Relaxed structures from a DFT study of interstitial H near the interface of SiO2 on Si(001)

They can include metastable forms and reference structures, such as a clean host or a free molecule. Learned potentials proposed many of the starting structures, and made any amorphous part.

A periodic cell (H13O172Si332, charge -1), relaxed in HSE06:
517
Lattice="12.1738 12.1738 0 -12.1738 12.1738 0 -0.3008 0.1299 29.8115" pbc="T T T"
O 0.967 8.331 0.029
O 0.97 20.504 0.033
O 5.981 6.082 0.13
Si -2.805 11.262 0.135
Si 9.372 11.263 0.133
O 5.981 18.253 0.129
O -8.35 13.554 0.246
O 3.822 13.552 0.25
Si 2.46 8.955 0.42
Si 2.464 21.128 0.423
O -1.74 10.117 0.515
O -1.736 22.293 0.512
Si -9.901 13.098 0.569
Si 2.27 13.099 0.573
Si 4.492 5.56 0.65
Si -4.708 6.624 0.697
Si -0.448 7.686 0.656
Si -5.046 10.571 0.659
Si 7.132 10.572 0.653
Si -6.872 14.09 0.722
Si 5.301 14.091 0.723
Si 4.491 17.733 0.652
Si -4.707 18.799 0.699
Si -0.446 19.86 0.659
Si -0.263 3.913 0.769
Si -0.262 16.088 0.773
Si -2.609 3.298 0.93
Si -2.607 15.472 0.932
O -2.31 12.508 1.017
O 9.867 12.508 1.017
Si -9.844 10.984 1.704
Si 2.329 10.982 1.705
Si 3.52 7.345 1.835
Si 3.521 19.517 1.84
Si -1.259 9.438 1.948
Si 6.124 12.251 1.948
Si -1.258 21.616 1.948
Si 1.122 2.436 1.974
Si -0.07 5.878 2.008
Si -4.966 8.592 1.956
Si 7.21 8.597 1.954
Si -6.053 12.253 1.953
Si 1.122 14.609 1.978
Si -0.071 18.053 2.012
Si -3.757 4.978 2.065
Si -7.346 15.914 2.08
Si 4.825 15.914 2.081
Si -3.755 17.152 2.065
Si -2.51 13.576 2.243
Si 9.662 13.576 2.242
Si 5.325 8.015 3.25
Si 0.523 10.416 3.188
Si -7.994 11.56 3.167
Si 4.183 11.559 3.162
Si 0.526 22.594 3.185
Si 2.927 3.144 3.331
Si 1.771 6.645 3.276
Si -6.847 8.011 3.259
Si -3.13 9.091 3.348
Si 2.926 15.319 3.335
Si 1.77 18.82 3.28
Si -1.921 5.562 3.41
Si 9.045 9.096 3.351
Si -5.529 16.461 3.428
Si 6.642 16.463 3.429
Si -1.922 17.736 3.413
Si -0.587 1.781 3.465
Si -4.364 12.864 3.459
Si 7.809 12.864 3.458
Si -0.588 13.953 3.469
Si 5.99 6.186 4.646
Si 1.132 8.55 4.561
Si -7.42 9.804 4.648
Si 4.755 9.805 4.644
Si -8.623 13.397 4.576
Si 3.553 13.392 4.569
Si 1.129 20.73 4.558
Si -1.294 3.68 4.705
Si 2.37 4.92 4.736
Si -6.186 6.18 4.66
Si -3.729 10.957 4.682
Si 8.445 10.963 4.688
Si -0.04 12.108 4.742
Si -1.292 15.854 4.707
Si 2.358 17.091 4.742
Si -0.046 24.284 4.74
Si -2.519 7.347 4.781
Si -4.964 14.66 4.807
Si 7.205 14.66 4.804
Si -2.514 19.527 4.781
Si 4.207 5.529 6.05
Si -0.646 7.974 6.034
Si 2.936 9.156 5.989
Si -5.577 10.371 6.025
Si 6.595 10.371 6.025
Si -10.391 12.784 6.029
Si 1.792 12.792 6.025
Si -6.84 14.01 6.033
Si 5.33 14.014 6.032
Si -0.637 20.145 6.033
Si 2.932 21.329 5.988
Si -3.107 3.079 6.088
Si 0.524 4.307 6.056
Si -4.374 6.739 6.072
Si -1.913 11.552 6.052
Si 10.263 11.559 6.063
Si -3.105 15.251 6.095
Si 0.516 16.479 6.069
Si 4.196 17.704 6.057
Si -4.38 18.916 6.059
Si 1.142 2.455 7.375
Si -3.745 4.907 7.421
Si -0.07 6.136 7.398
Si 3.572 7.352 7.387
Si -4.968 8.563 7.42
Si 7.205 8.561 7.417
Si -1.29 9.759 7.428
Si -9.818 10.966 7.39
Si 2.361 10.969 7.384
Si -6.189 12.197 7.39
Si 5.983 12.2 7.386
Si -2.518 13.387 7.399
Si 9.667 13.408 7.404
Si 1.137 14.626 7.38
Si -7.398 15.849 7.391
Si 4.769 15.85 7.397
Si -3.772 17.087 7.41
Si -0.081 18.305 7.408
Si 3.561 19.529 7.396
Si -1.294 21.93 7.424
Si -0.682 1.86 8.747
Si -4.36 12.822 8.744
Si 7.818 12.822 8.737
Si -0.679 13.972 8.717
Si -9.218 15.248 8.743
Si 2.943 15.254 8.749
Si -1.949 17.747 8.721
Si -1.902 5.525 8.752
Si 1.758 6.72 8.752
Si -6.784 7.939 8.774
Si 5.392 7.937 8.775
Si -3.129 9.149 8.778
Si 0.539 10.388 8.764
Si -8.004 11.574 8.752
Si 4.171 11.576 8.753
Si -5.577 16.435 8.767
Si 6.598 16.452 8.761
Si 1.744 18.894 8.758
Si -3.134 21.331 8.778
Si 0.528 22.569 8.763
H 0.312 16.404 8.927
Si -1.004 15.962 9.9
Si -1.277 3.695 10.106
Si 2.375 4.895 10.112
Si -2.531 7.309 10.136
Si 1.13 8.543 10.09
Si -7.389 9.768 10.118
Si 4.786 9.768 10.115
Si -3.736 11.005 10.1
Si 8.432 11.009 10.098
Si -12.249 12.231 10.117
Si -0.078 12.21 10.121
Si -8.604 13.422 10.095
Si 3.561 13.424 10.093
Si -4.897 14.65 10.136
Si 7.229 14.64 10.115
Si 2.36 17.069 10.12
Si -6.182 18.264 10.132
Si 5.995 18.272 10.138
Si -2.557 19.494 10.139
Si 1.124 20.723 10.091
Si 2.95 9.14 11.44
Si -6.763 14.028 11.432
Si 5.389 14.023 11.447
Si -2.982 15.33 11.36
Si 2.947 21.311 11.44
Si -3.113 3.105 11.463
Si 0.568 4.277 11.469
Si 4.173 5.494 11.516
Si -4.351 6.68 11.505
Si -0.691 7.933 11.454
Si -5.562 10.402 11.457
Si 6.611 10.398 11.459
Si -1.92 11.638 11.462
Si 10.258 11.628 11.453
Si -10.426 12.838 11.477
Si 1.741 12.844 11.481
Si 0.608 16.455 11.533
Si 4.173 17.67 11.507
Si -4.36 18.842 11.516
Si -0.696 20.092 11.451
Si -0.034 6.104 12.8
Si 3.532 7.347 12.845
Si 7.186 8.546 12.778
Si -4.985 8.552 12.778
Si -1.344 9.774 12.76
Si -9.84 10.963 12.759
Si 2.33 10.966 12.758
Si -6.171 12.234 12.819
Si 5.997 12.226 12.822
Si -2.498 13.52 12.779
Si 9.68 13.473 12.816
Si -7.36 15.81 12.841
Si 4.806 15.819 12.845
Si -0.032 18.28 12.825
Si 3.535 19.519 12.845
Si -1.34 21.937 12.756
Si 1.188 2.485 12.887
Si -3.728 4.864 12.915
Si 1.193 14.652 12.92
Si -3.71 17 12.88
Si -3.185 9.203 14.107
Si 8.989 9.198 14.104
Si 0.499 10.326 14.08
Si -8.029 11.56 14.114
Si 4.139 11.556 14.119
Si -4.329 12.937 14.137
Si 0.501 22.497 14.077
Si -0.677 1.902 14.203
Si -1.817 5.511 14.176
Si 1.736 6.697 14.238
Si -6.8 7.982 14.151
Si 5.373 7.98 14.155
Si 7.828 12.924 14.155
Si -0.69 14.071 14.203
Si -1.83 17.682 14.173
Si 1.741 18.88 14.246
Si -9.119 15.19 14.277
Si 3.061 15.184 14.293
Si -5.581 16.399 14.259
Si 6.576 16.396 14.275
Si -2.456 7.404 15.417
Si -3.8 11.078 15.414
Si 8.372 11.065 15.422
Si -0.103 12.152 15.41
Si -2.457 19.576 15.417
Si -0.098 24.324 15.406
Si -6.197 6.167 15.477
Si 1.052 8.546 15.545
Si -7.398 9.79 15.528
Si 4.772 9.786 15.531
Si -6.193 18.334 15.47
Si -1.248 3.713 15.627
Si 2.504 4.896 15.591
Si -8.581 13.276 15.614
Si 3.597 13.27 15.623
Si -1.252 15.886 15.624
Si 2.503 17.071 15.595
Si 1.059 20.726 15.553
Si -5.024 14.568 15.732
Si 7.148 14.565 15.744
Si -4.23 6.594 16.634
Si -4.231 18.769 16.635
Si -5.729 10.931 16.749
Si -1.893 11.429 16.709
Si 10.284 11.431 16.707
Si -9.334 9.362 16.806
Si 2.834 9.352 16.803
Si 6.442 10.924 16.756
Si -10.395 12.277 16.791
Si 1.776 12.27 16.794
Si -3.286 3.559 16.875
Si 0.687 4.319 16.919
Si -0.924 8.457 16.868
Si -3.287 15.734 16.872
Si 0.682 16.491 16.917
Si -0.922 20.632 16.866
Si 4.312 5.575 16.997
Si -6.637 13.217 16.984
Si 5.538 13.21 16.992
Si 4.308 17.751 17.002
O -3.879 5.069 17.112
O -3.881 17.244 17.114
O -1.443 9.948 17.24
O -1.435 22.126 17.238
O -9.838 10.829 17.312
O 2.324 10.817 17.309
O 0.4 5.766 17.605
O 0.399 17.937 17.608
H -7.38 16.523 17.7
H 4.798 16.531 17.708
O -4.325 7.628 17.894
H -2.139 12.308 17.883
H 10.04 12.313 17.879
O -4.332 19.799 17.897
O 3.082 8.42 18.143
O -5.289 10.159 18.145
O 3.089 20.604 18.146
O 1.059 3.342 18.175
O 6.881 10.155 18.152
O -10.911 12.937 18.188
O 1.269 12.928 18.195
O 1.055 15.509 18.169
O -2.953 3.112 18.418
O -0.83 7.835 18.376
O -2.957 15.287 18.416
O -0.832 20.01 18.374
Si 4.153 7.298 18.638
Si 4.156 19.479 18.639
Si -0.47 6.342 18.832
Si -5.139 8.684 18.793
Si 7.03 8.678 18.798
Si -0.472 18.516 18.832
Si 1.588 2.086 19.034
O -1.807 5.467 18.986
O -6.625 8.075 18.956
O 5.543 8.073 18.959
Si 1.587 14.258 19.033
O -1.809 17.642 18.989
Si -7.567 13.5 19.196
Si 4.605 13.5 19.201
O -8.976 14.347 19.236
O 3.198 14.349 19.235
Si -2.509 4.149 19.588
Si -2.512 16.322 19.586
O -7.855 12.012 19.816
O 4.316 12.012 19.819
O 3.726 6.717 20.12
O 3.729 18.897 20.121
O 0.4 6.332 20.172
O -4.334 8.835 20.182
O 7.836 8.83 20.187
O -6.546 14.28 20.185
O 5.626 14.281 20.189
O 0.398 18.51 20.172
O 0.781 1.976 20.435
O -3.768 4.638 20.445
O 0.781 14.151 20.435
O -3.769 16.811 20.445
O -1.419 3.405 20.48
O -1.421 15.578 20.479
H -10.045 11.001 20.613
H 2.125 11.003 20.618
O -6.093 17.908 20.802
O 6.082 17.908 20.802
H 2.405 7.949 21.064
O -3.452 11.146 21.14
O 8.719 11.145 21.139
Si -8.713 11.391 21.068
Si 3.458 11.392 21.072
O -1.585 13.045 21.142
O 10.588 13.044 21.14
O -4.176 13.635 21.099
O 7.997 13.634 21.097
H 2.404 20.127 21.062
Si -0.64 2.194 21.172
Si -0.64 14.369 21.171
Si 4.707 6.359 21.38
Si 4.708 18.534 21.38
Si -4.904 4.921 21.528
Si -4.052 9.696 21.52
Si 8.118 9.695 21.522
Si -5.629 14.194 21.511
Si 6.546 14.194 21.513
Si -4.906 17.094 21.528
Si 0.535 6.956 21.649
Si 0.534 19.133 21.649
O 1.711 8.055 21.719
O -7.964 10.108 21.705
O 4.206 10.108 21.707
Si -3.06 12.612 21.663
Si 9.113 12.611 21.661
O 1.711 20.231 21.719
O -0.848 7.663 22.059
O -5.46 15.687 22.103
O 6.716 15.687 22.104
O -0.849 19.842 22.058
O -7.126 7.699 22.205
O 5.043 7.699 22.203
O -8.828 12.529 22.217
O 3.346 12.53 22.22
O 4.008 5.234 22.301
O -5.451 9.805 22.306
O 6.72 9.806 22.307
O 4.008 17.41 22.299
O -2.984 9.019 22.501
O -2.987 21.196 22.505
O 0.792 5.698 22.631
Si -6.936 9.254 22.596
Si 5.234 9.254 22.596
O -6.319 13.254 22.645
O 5.856 13.256 22.648
O 0.789 17.876 22.632
O -0.4 2.653 22.703
O -0.399 14.829 22.703
O -4.402 5.814 22.781
O -4.404 17.987 22.782
O -2.204 4.569 23.207
Si -1.791 8.235 23.22
Si -7.842 13.315 23.218
Si 4.333 13.317 23.22
O -8.279 14.862 23.178
O 3.897 14.864 23.178
O -2.205 16.743 23.207
Si -1.792 20.411 23.221
O -3.131 12.703 23.278
O 9.043 12.703 23.277
Si 3.88 4.239 23.569
Si 3.879 16.415 23.567
Si -1.166 3.51 23.841
Si -1.165 15.685 23.841
Si -3.219 5.64 23.868
Si -3.22 17.814 23.869
O -2.443 7.033 24.093
O -2.443 19.207 24.092
Si 1.083 5.317 24.162
O -0.911 9.15 24.229
O -7.173 9.42 24.196
O 4.999 9.419 24.197
Si 1.082 17.493 24.162
O -0.911 21.324 24.23
O 2.463 4.517 24.273
O 2.462 16.693 24.27
O -0.866 12.417 24.482
O 11.306 12.416 24.482
Si -2.316 13.11 24.602
Si 9.857 13.11 24.601
O -2.062 2.522 24.746
O -0.078 4.325 24.712
O -7.934 12.636 24.692
O 4.241 12.639 24.695
O -2.061 14.696 24.747
O -0.079 16.501 24.712
O -7.129 16.701 24.659
O 5.045 16.704 24.658
O 1.146 6.669 25.024
O -10.476 11.997 24.979
O 1.699 11.997 24.98
O 1.147 18.844 25.025
O 4.805 7.056 25.158
O 4.802 19.232 25.16
O -3.768 5.108 25.282
O -3.768 17.284 25.283
Si -6.739 8.511 25.468
Si 5.435 8.509 25.468
O -5.116 8.504 25.633
O 7.058 8.504 25.634
Si -11.949 12.154 25.627
Si 0.226 12.154 25.627
Si -0.998 9.37 25.839
Si -9.087 12.281 25.773
Si 3.088 12.281 25.774
Si -0.998 21.544 25.841
Si 4.948 5.612 25.857
O -3.099 12.627 25.906
O 9.072 12.628 25.904
Si 4.946 17.787 25.857
O -2.585 9.413 26.119
O -2.585 21.588 26.121
O -0.244 10.741 26.301
O -0.245 22.916 26.302
Si 1.127 7.372 26.474
O 2.262 8.522 26.508
Si 1.128 19.546 26.476
O 2.263 20.696 26.512
O 0.322 1.303 26.595
O -0.302 8.128 26.628
Si -4.1 9.27 26.643
Si 8.074 9.27 26.645
O 0.323 13.476 26.597
O -0.301 20.303 26.629
O -8.869 11.008 26.737
O 3.307 11.007 26.735
O -9.262 13.568 26.747
O -5.89 17.903 26.74
O 6.284 17.904 26.738
Si -4.418 5.074 26.754
O 3.686 5.219 26.763
O -4.702 10.762 26.828
O 7.472 10.762 26.829
O 2.913 13.566 26.75
Si -4.416 17.249 26.755
O 3.686 17.393 26.764
O -7.363 8.989 26.886
O 4.811 8.985 26.887
Si -3.879 12.103 27.199
Si 8.295 12.104 27.198
O -4.705 15.733 27.211
O 7.466 15.733 27.209
Si -8.858 9.485 27.268
Si 3.316 9.483 27.266
Si -10.609 14.097 27.48
Si 1.565 14.096 27.483
O 1.756 3.545 27.633
O 1.401 6.2 27.576
O 1.756 15.718 27.634
O 1.4 18.373 27.577
Si 2.489 5 27.814
O -3.45 5.89 27.768
O -4.878 13.222 27.772
O 7.295 13.222 27.772
Si 2.489 17.173 27.815
O -3.45 18.065 27.769
O -4.008 8.478 28.045
O -4.008 20.653 28.046
O -2.844 11.727 28.379
O 9.333 11.732 28.377
Si -4.876 14.696 28.43
Si 7.295 14.697 28.429
Si -3.438 7.158 28.81
Si -3.437 19.333 28.812
O -9.167 9.39 28.854
O 3.005 9.389 28.851
O -10.888 13.388 28.908
O 1.285 13.388 28.911
H -0.17 4.277 29.169
H -6.133 10.487 29.227
H 6.044 10.491 29.222
H -0.169 16.449 29.173
O 3.175 5.171 29.272
O -1.912 7.428 29.346
O -6.271 14.768 29.263
O 5.9 14.768 29.262
O 3.174 17.345 29.273
O -1.912 19.605 29.347
O -3.611 14.996 29.378
O 8.56 14.997 29.377
